Relaxed structures from a DFT study of SiFI2 adsorbed on Ni-terminated δ-Ni2Si(100) (axes b < a < c)

They can include metastable forms and reference structures, such as a clean host or a free molecule. Learned potentials proposed many of the starting structures, and made any amorphous part.

A slab (FI2Ni48Si25), relaxed in rev-vdW-DF2 with the first 32 atoms held:
76
Lattice="10.2355 0 0 -0.551 10.2207 0 0 0 22.5" pbc="T T F"
Ni 0.311 1.679 6
Ni 7.85 4.234 6
Ni 5.154 6.789 6
Ni 2.457 9.344 6
Ni 4.737 0.949 6.646
Ni 2.041 3.504 6.646
Ni 9.58 6.059 6.646
Ni 6.883 8.614 6.646
Si 9.008 0.055 6.872
Si 6.311 2.61 6.872
Si 3.615 5.165 6.872
Si 0.918 7.72 6.872
Si 2.542 1.332 7.232
Si -0.155 3.887 7.232
Si 7.384 6.443 7.232
Si 4.687 8.998 7.232
Ni 8.507 2.226 7.459
Ni 5.81 4.782 7.459
Ni 3.114 7.337 7.459
Ni 0.417 9.892 7.459
Ni 6.777 0.401 8.104
Ni 4.081 2.956 8.104
Ni 1.384 5.511 8.104
Ni 8.923 8.067 8.104
Ni 0.762 2.154 8.508
Ni 8.3 4.709 8.508
Ni 5.604 7.264 8.508
Ni 2.907 9.819 8.508
Ni 9.268 0.329 9.154
Ni 6.571 2.884 9.154
Ni 3.874 5.439 9.154
Ni 1.178 7.994 9.154
Si 2.306 3.762 9.35
Si 9.835 6.318 9.289
Si 7.129 8.901 9.321
Si 4.991 1.226 9.362
Si 8.739 2.473 9.793
Si 6.043 5.03 9.788
Si 3.363 7.587 9.761
Si 0.656 10.148 9.752
Ni 0.088 4.129 9.928
Ni 7.625 6.71 9.886
Ni 4.919 9.254 9.937
Ni 2.775 1.578 9.966
Ni 7.18 0.867 10.535
Ni 4.521 3.393 10.536
Ni 1.882 5.93 10.55
Ni 9.319 8.574 10.594
Ni 7.898 4.3 11.046
Ni 2.471 9.339 11.031
Ni 0.337 1.643 11.074
Ni 5.14 6.831 11.075
Ni 9.557 6.052 11.519
Ni 4.697 0.911 11.598
Ni 1.986 3.478 11.592
Ni 6.877 8.592 11.552
Si 0.902 7.662 11.819
Si 8.948 0.021 12.169
Ni 8.464 2.235 12.222
Ni 5.794 4.752 12.234
Si 3.556 5.083 12.156
Si 7.36 6.43 12.188
Si 2.504 1.297 12.314
Si 6.22 2.531 12.297
Si -0.168 3.901 12.273
Si 4.681 8.98 12.269
Ni 3.104 7.325 12.438
Ni 0.416 9.822 12.4
Ni 6.761 0.362 12.883
Ni 4.022 2.924 12.888
Ni 1.351 5.538 12.941
Ni 8.916 8.027 13.012
Si 0.287 8.921 14.407
I 2.169 7.039 14.912
I 8.407 7.431 15.434
F 0.437 9.837 15.724

A slab (FI2Ni48Si25), relaxed in rev-vdW-DF2 with the first 32 atoms held:
76
Lattice="10.2355 0 0 -0.551 10.2207 0 0 0 22.5" pbc="T T F"
Ni 0.311 1.679 6
Ni 7.85 4.234 6
Ni 5.154 6.789 6
Ni 2.457 9.344 6
Ni 4.737 0.949 6.646
Ni 2.041 3.504 6.646
Ni 9.58 6.059 6.646
Ni 6.883 8.614 6.646
Si 9.008 0.055 6.872
Si 6.311 2.61 6.872
Si 3.615 5.165 6.872
Si 0.918 7.72 6.872
Si 2.542 1.332 7.232
Si -0.155 3.887 7.232
Si 7.384 6.443 7.232
Si 4.687 8.998 7.232
Ni 8.507 2.226 7.459
Ni 5.81 4.782 7.459
Ni 3.114 7.337 7.459
Ni 0.417 9.892 7.459
Ni 6.777 0.401 8.104
Ni 4.081 2.956 8.104
Ni 1.384 5.511 8.104
Ni 8.923 8.067 8.104
Ni 0.762 2.154 8.508
Ni 8.3 4.709 8.508
Ni 5.604 7.264 8.508
Ni 2.907 9.819 8.508
Ni 9.268 0.329 9.154
Ni 6.571 2.884 9.154
Ni 3.874 5.439 9.154
Ni 1.178 7.994 9.154
Si 4.997 1.223 9.341
Si 2.309 3.77 9.336
Si 9.831 6.324 9.266
Si 7.134 8.897 9.336
Si 8.735 2.462 9.791
Si 6.033 5.021 9.791
Si 3.353 7.573 9.78
Si 0.64 10.144 9.78
Ni 2.78 1.582 9.929
Ni 0.085 4.13 9.888
Ni 7.614 6.695 9.887
Ni 4.924 9.249 9.929
Ni 7.194 0.853 10.546
Ni 4.509 3.397 10.546
Ni 1.835 5.91 10.579
Ni 9.296 8.539 10.579
Ni 2.505 9.396 11.029
Ni 0.358 1.719 11.06
Ni 7.869 4.254 11.061
Ni 5.193 6.838 11.06
Ni 9.555 6.033 11.48
Ni 4.728 0.939 11.573
Ni 2.009 3.503 11.576
Ni 6.884 8.583 11.575
Si 0.906 7.706 11.831
Ni 8.493 2.189 12.245
Si -0.187 3.886 12.187
Ni 5.773 4.766 12.245
Si 7.383 6.41 12.186
Ni 3.102 7.322 12.25
Si 2.537 1.324 12.255
Si 6.255 2.551 12.284
Si 3.53 5.101 12.257
Si 4.68 8.993 12.255
Ni 0.404 9.877 12.252
Si 8.399 10.189 12.256
Ni 6.748 0.369 12.899
Ni 4.049 2.924 12.899
Ni 1.281 5.558 13.006
Ni 8.971 7.966 13.006
Si 0.541 7.328 14.257
F 1.448 8.292 15.175
I 1.114 4.991 15.492
I 8.408 7.774 15.491

A slab (FI2Ni48Si25), relaxed in rev-vdW-DF2 with the first 32 atoms held:
76
Lattice="10.2355 0 0 -0.551 10.2207 0 0 0 22.5" pbc="T T F"
Ni 0.311 1.679 6
Ni 7.85 4.234 6
Ni 5.154 6.789 6
Ni 2.457 9.344 6
Ni 4.737 0.949 6.646
Ni 2.041 3.504 6.646
Ni 9.58 6.059 6.646
Ni 6.883 8.614 6.646
Si 9.008 0.055 6.872
Si 6.311 2.61 6.872
Si 3.615 5.165 6.872
Si 0.918 7.72 6.872
Si 2.542 1.332 7.232
Si -0.155 3.887 7.232
Si 7.384 6.443 7.232
Si 4.687 8.998 7.232
Ni 8.507 2.226 7.459
Ni 5.81 4.782 7.459
Ni 3.114 7.337 7.459
Ni 0.417 9.892 7.459
Ni 6.777 0.401 8.104
Ni 4.081 2.956 8.104
Ni 1.384 5.511 8.104
Ni 8.923 8.067 8.104
Ni 0.762 2.154 8.508
Ni 8.3 4.709 8.508
Ni 5.604 7.264 8.508
Ni 2.907 9.819 8.508
Ni 9.268 0.329 9.154
Ni 6.571 2.884 9.154
Ni 3.874 5.439 9.154
Ni 1.178 7.994 9.154
Si 5.011 1.221 9.333
Si 2.305 3.78 9.307
Si 9.834 6.345 9.329
Si 7.144 8.893 9.347
Si 8.749 2.484 9.721
Si 6.028 5.003 9.806
Si 3.34 7.572 9.801
Si 0.637 10.13 9.799
Ni 2.78 1.569 9.887
Ni 0.079 4.144 9.882
Ni 7.601 6.681 9.92
Ni 4.938 9.258 9.921
Ni 1.778 5.939 10.546
Ni 9.329 8.495 10.53
Ni 7.292 0.939 10.641
Ni 4.473 3.367 10.586
Ni 5.18 6.821 11.05
Ni 0.24 1.705 11.068
Ni 7.871 4.156 11.077
Ni 2.493 9.362 11.055
Ni 1.999 3.433 11.5
Ni 9.514 6.033 11.54
Ni 4.727 0.919 11.552
Ni 6.848 8.593 11.569
Si 2.515 1.275 12.183
Si -0.202 3.868 12.154
Ni 5.765 4.738 12.219
Si 7.34 6.411 12.248
Ni 3.065 7.27 12.24
Si 4.649 8.962 12.245
Ni 0.37 9.843 12.206
Si 8.919 0.005 12.262
Si 6.265 2.518 12.287
Si 3.51 5.048 12.255
Si 0.827 7.622 12.297
Ni 8.522 2.234 12.689
Ni 6.712 0.332 12.944
Ni 1.3 5.415 12.906
Ni 8.856 8.026 12.889
Ni 4.021 2.866 12.967
Si 1.15 4.454 14.848
I 9.359 2.637 15.109
I 3.259 2.951 15.406
F 0.935 5.148 16.291

A slab (FI2Ni48Si25), relaxed in rev-vdW-DF2 with the first 32 atoms held:
76
Lattice="10.2355 0 0 -0.551 10.2207 0 0 0 22.5" pbc="T T F"
Ni 0.311 1.679 6
Ni 7.85 4.234 6
Ni 5.154 6.789 6
Ni 2.457 9.344 6
Ni 4.737 0.949 6.646
Ni 2.041 3.504 6.646
Ni 9.58 6.059 6.646
Ni 6.883 8.614 6.646
Si 9.008 0.055 6.872
Si 6.311 2.61 6.872
Si 3.615 5.165 6.872
Si 0.918 7.72 6.872
Si 2.542 1.332 7.232
Si -0.155 3.887 7.232
Si 7.384 6.443 7.232
Si 4.687 8.998 7.232
Ni 8.507 2.226 7.459
Ni 5.81 4.782 7.459
Ni 3.114 7.337 7.459
Ni 0.417 9.892 7.459
Ni 6.777 0.401 8.104
Ni 4.081 2.956 8.104
Ni 1.384 5.511 8.104
Ni 8.923 8.067 8.104
Ni 0.762 2.154 8.508
Ni 8.3 4.709 8.508
Ni 5.604 7.264 8.508
Ni 2.907 9.819 8.508
Ni 9.268 0.329 9.154
Ni 6.571 2.884 9.154
Ni 3.874 5.439 9.154
Ni 1.178 7.994 9.154
Si 4.995 1.221 9.296
Si 2.296 3.784 9.326
Si 7.15 8.884 9.338
Si 9.84 6.334 9.355
Si 6.052 5.036 9.729
Si 8.724 2.462 9.795
Si 3.344 7.567 9.802
Si 0.65 10.136 9.791
Ni 2.788 1.598 9.919
Ni 0.069 4.129 9.926
Ni 7.622 6.691 9.927
Ni 4.921 9.231 9.902
Ni 1.781 5.959 10.535
Ni 9.345 8.503 10.533
Ni 7.194 0.798 10.571
Ni 4.547 3.484 10.62
Ni 0.344 1.712 11.05
Ni 7.8 4.276 11.048
Ni 5.195 6.715 11.079
Ni 2.487 9.377 11.062
Ni 4.705 0.912 11.495
Ni 2.022 3.478 11.54
Ni 9.546 6.008 11.585
Ni 6.832 8.576 11.564
Si 6.221 2.539 12.101
Si 2.503 1.297 12.247
Ni 8.471 2.206 12.198
Si 3.566 5.08 12.224
Si 7.356 6.416 12.245
Ni 3.083 7.296 12.217
Si 4.665 8.968 12.222
Ni 0.374 9.849 12.224
Si -0.172 3.855 12.259
Si 0.84 7.629 12.293
Si 8.368 10.193 12.255
Ni 5.818 4.746 12.614
Ni 4.005 2.868 12.929
Ni 1.36 5.447 12.894
Ni 8.87 8.021 12.882
Ni 6.719 0.377 12.957
Si 4.668 2.723 14.983
I 6.238 4.836 15.207
I 6.343 0.738 15.449
F 3.871 2.751 16.387

A slab (FI2Ni48Si25), relaxed in rev-vdW-DF2 with the first 32 atoms held:
76
Lattice="10.2355 0 0 -0.551 10.2207 0 0 0 22.5" pbc="T T F"
Ni 0.311 1.679 6
Ni 7.85 4.234 6
Ni 5.154 6.789 6
Ni 2.457 9.344 6
Ni 4.737 0.949 6.646
Ni 2.041 3.504 6.646
Ni 9.58 6.059 6.646
Ni 6.883 8.614 6.646
Si 9.008 0.055 6.872
Si 6.311 2.61 6.872
Si 3.615 5.165 6.872
Si 0.918 7.72 6.872
Si 2.542 1.332 7.232
Si -0.155 3.887 7.232
Si 7.384 6.443 7.232
Si 4.687 8.998 7.232
Ni 8.507 2.226 7.459
Ni 5.81 4.782 7.459
Ni 3.114 7.337 7.459
Ni 0.417 9.892 7.459
Ni 6.777 0.401 8.104
Ni 4.081 2.956 8.104
Ni 1.384 5.511 8.104
Ni 8.923 8.067 8.104
Ni 0.762 2.154 8.508
Ni 8.3 4.709 8.508
Ni 5.604 7.264 8.508
Ni 2.907 9.819 8.508
Ni 9.268 0.329 9.154
Ni 6.571 2.884 9.154
Ni 3.874 5.439 9.154
Ni 1.178 7.994 9.154
Si 9.835 6.319 9.326
Si 7.13 8.888 9.266
Si 4.987 1.231 9.365
Si 2.304 3.763 9.358
Si 0.662 10.155 9.738
Si 8.736 2.477 9.784
Si 6.04 5.027 9.794
Si 3.366 7.586 9.751
Ni 0.086 4.141 9.946
Ni 7.624 6.7 9.894
Ni 4.922 9.254 9.917
Ni 2.777 1.579 9.974
Ni 4.517 3.387 10.539
Ni 7.149 0.878 10.566
Ni 1.89 5.937 10.56
Ni 9.349 8.55 10.568
Ni 7.911 4.308 11.027
Ni 2.473 9.338 11.023
Ni 0.355 1.678 11.054
Ni 5.125 6.818 11.107
Ni 6.885 8.582 11.464
Ni 4.717 0.898 11.611
Ni 1.998 3.49 11.604
Ni 9.536 6.084 11.586
Si 0.902 7.664 11.825
Si 8.985 0.064 11.96
Ni 8.47 2.251 12.212
Ni 5.805 4.715 12.234
Si 3.567 5.09 12.182
Si 7.347 6.414 12.209
Si 4.649 8.964 12.218
Si 2.52 1.306 12.321
Si 6.225 2.48 12.332
Si -0.163 3.916 12.29
Ni 0.429 9.84 12.37
Ni 3.087 7.328 12.478
Ni 6.818 0.25 12.946
Ni 4.035 2.923 12.898
Ni 1.355 5.535 12.959
Ni 8.814 8.121 13.05
Si 0.265 8.907 14.336
I 7.073 8.946 14.825
I 2.169 7.032 14.942
F 0.206 9.592 15.794
